Relaxed structures from a DFT study of N2O adsorbed on bare Ta(110)

They can include metastable forms and reference structures, such as a clean host or a free molecule. Learned potentials proposed many of the starting structures, and made any amorphous part.

A slab (N2OTa64), relaxed in r2SCAN+rVV10 with the first 32 atoms held:
67
Lattice="11.4097 0 0 -3.8032 10.7572 0 0 0 24" pbc="T T F"
Ta 0.951 1.345 5
Ta 3.803 1.345 5
Ta 6.656 1.345 5
Ta 9.508 1.345 5
Ta 0 4.034 5
Ta 2.852 4.034 5
Ta 5.705 4.034 5
Ta 8.557 4.034 5
Ta -0.951 6.723 5
Ta 1.902 6.723 5
Ta 4.754 6.723 5
Ta 7.606 6.723 5
Ta -1.902 9.412 5
Ta 0.951 9.412 5
Ta 3.803 9.412 5
Ta 6.656 9.412 5
Ta 0 0 7.329
Ta 2.852 0 7.329
Ta 5.705 0 7.329
Ta 8.557 0 7.329
Ta -0.951 2.689 7.329
Ta 1.902 2.689 7.329
Ta 4.754 2.689 7.329
Ta 7.606 2.689 7.329
Ta -1.902 5.379 7.329
Ta 0.951 5.379 7.329
Ta 3.803 5.379 7.329
Ta 6.656 5.379 7.329
Ta -2.852 8.068 7.329
Ta 0 8.068 7.329
Ta 2.852 8.068 7.329
Ta 5.705 8.068 7.329
Ta 3.773 1.334 9.618
Ta 6.654 1.332 9.628
Ta 5.698 4.04 9.618
Ta 8.558 4.026 9.63
Ta 2.827 4.053 9.631
Ta 4.739 6.723 9.646
Ta -1.895 9.415 9.644
Ta 3.818 9.398 9.641
Ta 6.667 9.39 9.645
Ta 9.538 1.327 9.655
Ta 0.952 1.351 9.65
Ta -0.02 4.066 9.658
Ta -0.973 6.749 9.68
Ta 7.59 6.698 9.708
Ta 1.873 6.752 9.675
Ta 0.967 9.456 9.674
Ta 4.64 2.774 11.81
Ta 2.84 0.065 11.898
Ta 7.786 2.507 11.885
Ta -0.849 2.668 11.883
Ta 9.325 5.354 11.89
Ta 5.717 7.971 11.893
Ta -2.846 8.104 11.906
Ta -0.03 8.243 11.911
Ta 2.837 8.155 11.876
Ta 4.874 10.597 11.882
Ta -3.757 10.726 11.883
Ta 5.77 0.201 12.043
Ta 1.838 2.836 11.99
Ta 3.639 5.478 11.954
Ta 0.688 5.561 11.957
Ta 6.541 5.115 12.079
O 2.162 4.581 13.006
N 6.206 3.344 13.137
N 6.135 1.963 13.155

A slab (N2OTa64), relaxed in rev-vdW-DF2 with the first 32 atoms held:
67
Lattice="11.4314 0 0 -3.8105 10.7776 0 0 0 24.0456" pbc="T T F"
Ta 0.953 1.348 5.009
Ta 3.81 1.348 5.009
Ta 6.669 1.348 5.009
Ta 9.526 1.348 5.009
Ta 0 4.042 5.009
Ta 2.857 4.042 5.009
Ta 5.716 4.042 5.009
Ta 8.573 4.042 5.009
Ta -0.953 6.736 5.009
Ta 1.906 6.736 5.009
Ta 4.763 6.736 5.009
Ta 7.621 6.736 5.009
Ta -1.906 9.43 5.009
Ta 0.953 9.43 5.009
Ta 3.81 9.43 5.009
Ta 6.669 9.43 5.009
Ta 0 0 7.343
Ta 2.857 0 7.343
Ta 5.716 0 7.343
Ta 8.573 0 7.343
Ta -0.953 2.694 7.343
Ta 1.906 2.694 7.343
Ta 4.763 2.694 7.343
Ta 7.621 2.694 7.343
Ta -1.906 5.389 7.343
Ta 0.953 5.389 7.343
Ta 3.81 5.389 7.343
Ta 6.669 5.389 7.343
Ta -2.857 8.083 7.343
Ta 0 8.083 7.343
Ta 2.857 8.083 7.343
Ta 5.716 8.083 7.343
Ta 0.008 4.052 9.628
Ta 3.803 9.42 9.628
Ta 0.955 1.345 9.697
Ta 9.533 1.342 9.678
Ta 3.809 1.353 9.661
Ta 6.667 1.354 9.691
Ta 2.862 4.04 9.662
Ta 5.719 4.039 9.693
Ta 8.567 4.04 9.69
Ta -0.96 6.741 9.661
Ta 1.905 6.736 9.669
Ta 4.766 6.733 9.662
Ta 7.615 6.735 9.661
Ta -1.912 9.435 9.694
Ta 0.945 9.435 9.661
Ta 6.672 9.429 9.696
Ta 5.668 0.034 11.905
Ta 1.937 2.664 11.879
Ta 4.703 2.741 11.931
Ta -0.957 2.752 11.908
Ta 0.917 5.354 11.889
Ta 3.769 5.418 11.91
Ta 6.605 5.43 11.931
Ta 9.478 5.422 11.905
Ta -2.813 8.029 11.915
Ta 0.047 8.05 11.904
Ta 2.878 8.128 11.889
Ta 5.755 8.064 11.879
Ta -0.887 10.753 11.914
Ta 4.707 10.763 11.909
Ta 7.564 2.735 12.023
Ta -3.717 10.711 12.149
N 10.024 0.996 13.143
N 8.919 1.775 13.268
O 10.837 0.422 14.124

A slab (N2OTa64), relaxed in vdW-DF2 with the first 32 atoms held:
67
Lattice="11.7143 0 0 -3.9048 11.0444 0 0 0 24.6408" pbc="T T F"
Ta 0.976 1.381 5.133
Ta 3.905 1.381 5.133
Ta 6.834 1.381 5.133
Ta 9.762 1.381 5.133
Ta 0 4.142 5.133
Ta 2.928 4.142 5.133
Ta 5.857 4.142 5.133
Ta 8.786 4.142 5.133
Ta -0.976 6.902 5.133
Ta 1.953 6.902 5.133
Ta 4.881 6.902 5.133
Ta 7.809 6.902 5.133
Ta -1.953 9.663 5.133
Ta 0.976 9.663 5.133
Ta 3.905 9.663 5.133
Ta 6.834 9.663 5.133
Ta 0 0 7.525
Ta 2.928 0 7.525
Ta 5.857 0 7.525
Ta 8.786 0 7.525
Ta -0.976 2.761 7.525
Ta 1.953 2.761 7.525
Ta 4.881 2.761 7.525
Ta 7.809 2.761 7.525
Ta -1.953 5.523 7.525
Ta 0.976 5.523 7.525
Ta 3.905 5.523 7.525
Ta 6.834 5.523 7.525
Ta -2.928 8.283 7.525
Ta 0 8.283 7.525
Ta 2.928 8.283 7.525
Ta 5.857 8.283 7.525
Ta 0.976 1.378 9.937
Ta 3.904 1.388 9.9
Ta 6.832 1.386 9.93
Ta 9.767 1.377 9.905
Ta 2.935 4.141 9.9
Ta 5.862 4.139 9.931
Ta 8.78 4.141 9.93
Ta 0.011 4.157 9.859
Ta -0.984 6.91 9.9
Ta 1.951 6.904 9.914
Ta 4.884 6.897 9.9
Ta 7.802 6.901 9.9
Ta 3.894 9.649 9.86
Ta -1.961 9.67 9.931
Ta 0.967 9.669 9.9
Ta 6.836 9.665 9.936
Ta 5.808 0.036 12.196
Ta 1.99 2.728 12.168
Ta -0.968 2.84 12.187
Ta 4.83 2.815 12.22
Ta 0.929 5.474 12.181
Ta 3.857 5.556 12.197
Ta 6.766 5.553 12.22
Ta 9.711 5.557 12.195
Ta -2.882 8.239 12.202
Ta 0.052 8.246 12.19
Ta 2.958 8.344 12.181
Ta 5.902 8.259 12.167
Ta -0.919 11.015 12.202
Ta 4.81 11.01 12.189
Ta 7.752 2.801 12.317
Ta -3.8 10.97 12.462
N 10.246 1.038 13.412
N 9.136 1.821 13.574
O 11.098 0.437 14.434

A slab (N2OTa64), relaxed in rev-vdW-DF2 with the first 32 atoms held:
67
Lattice="11.4314 0 0 -3.8105 10.7776 0 0 0 24.0456" pbc="T T F"
Ta 0.953 1.348 5.009
Ta 3.81 1.348 5.009
Ta 6.669 1.348 5.009
Ta 9.526 1.348 5.009
Ta 0 4.042 5.009
Ta 2.857 4.042 5.009
Ta 5.716 4.042 5.009
Ta 8.573 4.042 5.009
Ta -0.953 6.736 5.009
Ta 1.906 6.736 5.009
Ta 4.763 6.736 5.009
Ta 7.621 6.736 5.009
Ta -1.906 9.43 5.009
Ta 0.953 9.43 5.009
Ta 3.81 9.43 5.009
Ta 6.669 9.43 5.009
Ta 0 0 7.343
Ta 2.857 0 7.343
Ta 5.716 0 7.343
Ta 8.573 0 7.343
Ta -0.953 2.694 7.343
Ta 1.906 2.694 7.343
Ta 4.763 2.694 7.343
Ta 7.621 2.694 7.343
Ta -1.906 5.389 7.343
Ta 0.953 5.389 7.343
Ta 3.81 5.389 7.343
Ta 6.669 5.389 7.343
Ta -2.857 8.083 7.343
Ta 0 8.083 7.343
Ta 2.857 8.083 7.343
Ta 5.716 8.083 7.343
Ta 3.782 1.337 9.639
Ta 5.71 4.049 9.644
Ta 8.576 4.034 9.649
Ta 6.669 1.335 9.654
Ta 9.557 1.329 9.672
Ta 0.957 1.35 9.665
Ta -0.016 4.073 9.675
Ta 2.835 4.061 9.658
Ta 4.753 6.734 9.666
Ta 7.606 6.709 9.718
Ta -0.973 6.759 9.692
Ta 1.879 6.763 9.695
Ta -1.897 9.429 9.66
Ta 3.824 9.415 9.663
Ta 6.68 9.406 9.661
Ta 0.969 9.472 9.695
Ta 4.653 2.779 11.834
Ta 2.857 0.06 11.909
Ta 7.803 2.514 11.901
Ta -0.851 2.677 11.901
Ta 9.361 5.361 11.907
Ta 5.729 7.986 11.912
Ta -2.857 8.104 11.921
Ta -0.029 8.238 11.925
Ta 2.843 8.161 11.899
Ta 4.888 10.624 11.894
Ta -3.754 10.747 11.898
Ta 1.846 2.823 12.008
Ta 3.657 5.484 11.974
Ta 0.706 5.555 11.971
Ta 5.787 0.196 12.066
Ta 6.566 5.131 12.097
O 2.186 4.571 13.042
N 6.152 1.967 13.19
N 6.225 3.353 13.171

A slab (N2OTa64), relaxed in vdW-DF2 with the first 32 atoms held:
67
Lattice="11.7143 0 0 -3.9048 11.0444 0 0 0 24.6408" pbc="T T F"
Ta 0.976 1.381 5.133
Ta 3.905 1.381 5.133
Ta 6.834 1.381 5.133
Ta 9.762 1.381 5.133
Ta 0 4.142 5.133
Ta 2.928 4.142 5.133
Ta 5.857 4.142 5.133
Ta 8.786 4.142 5.133
Ta -0.976 6.902 5.133
Ta 1.953 6.902 5.133
Ta 4.881 6.902 5.133
Ta 7.809 6.902 5.133
Ta -1.953 9.663 5.133
Ta 0.976 9.663 5.133
Ta 3.905 9.663 5.133
Ta 6.834 9.663 5.133
Ta 0 0 7.525
Ta 2.928 0 7.525
Ta 5.857 0 7.525
Ta 8.786 0 7.525
Ta -0.976 2.761 7.525
Ta 1.953 2.761 7.525
Ta 4.881 2.761 7.525
Ta 7.809 2.761 7.525
Ta -1.953 5.523 7.525
Ta 0.976 5.523 7.525
Ta 3.905 5.523 7.525
Ta 6.834 5.523 7.525
Ta -2.928 8.283 7.525
Ta 0 8.283 7.525
Ta 2.928 8.283 7.525
Ta 5.857 8.283 7.525
Ta 0.978 1.386 9.904
Ta 3.873 1.371 9.873
Ta 6.834 1.366 9.89
Ta 9.793 1.361 9.914
Ta 5.845 4.147 9.878
Ta 8.783 4.131 9.886
Ta -0.018 4.176 9.916
Ta 2.904 4.162 9.89
Ta -0.999 6.929 9.938
Ta 1.924 6.933 9.94
Ta 4.872 6.899 9.901
Ta 3.92 9.647 9.896
Ta 6.849 9.638 9.904
Ta -1.942 9.669 9.902
Ta 0.994 9.708 9.929
Ta 7.793 6.877 9.964
Ta 4.748 2.852 12.122
Ta 2.924 0.084 12.203
Ta 8.009 2.558 12.191
Ta -0.878 2.744 12.193
Ta 9.562 5.49 12.194
Ta 5.873 8.16 12.2
Ta -2.921 8.319 12.212
Ta 2.921 8.388 12.191
Ta -0.022 8.469 12.218
Ta 5.01 10.868 12.185
Ta -3.845 11.022 12.19
Ta 1.893 2.911 12.302
Ta 3.734 5.632 12.264
Ta 0.68 5.718 12.253
Ta 5.929 0.208 12.358
Ta 6.694 5.236 12.396
O 2.195 4.725 13.322
N 6.296 2.02 13.488
N 6.379 3.418 13.471
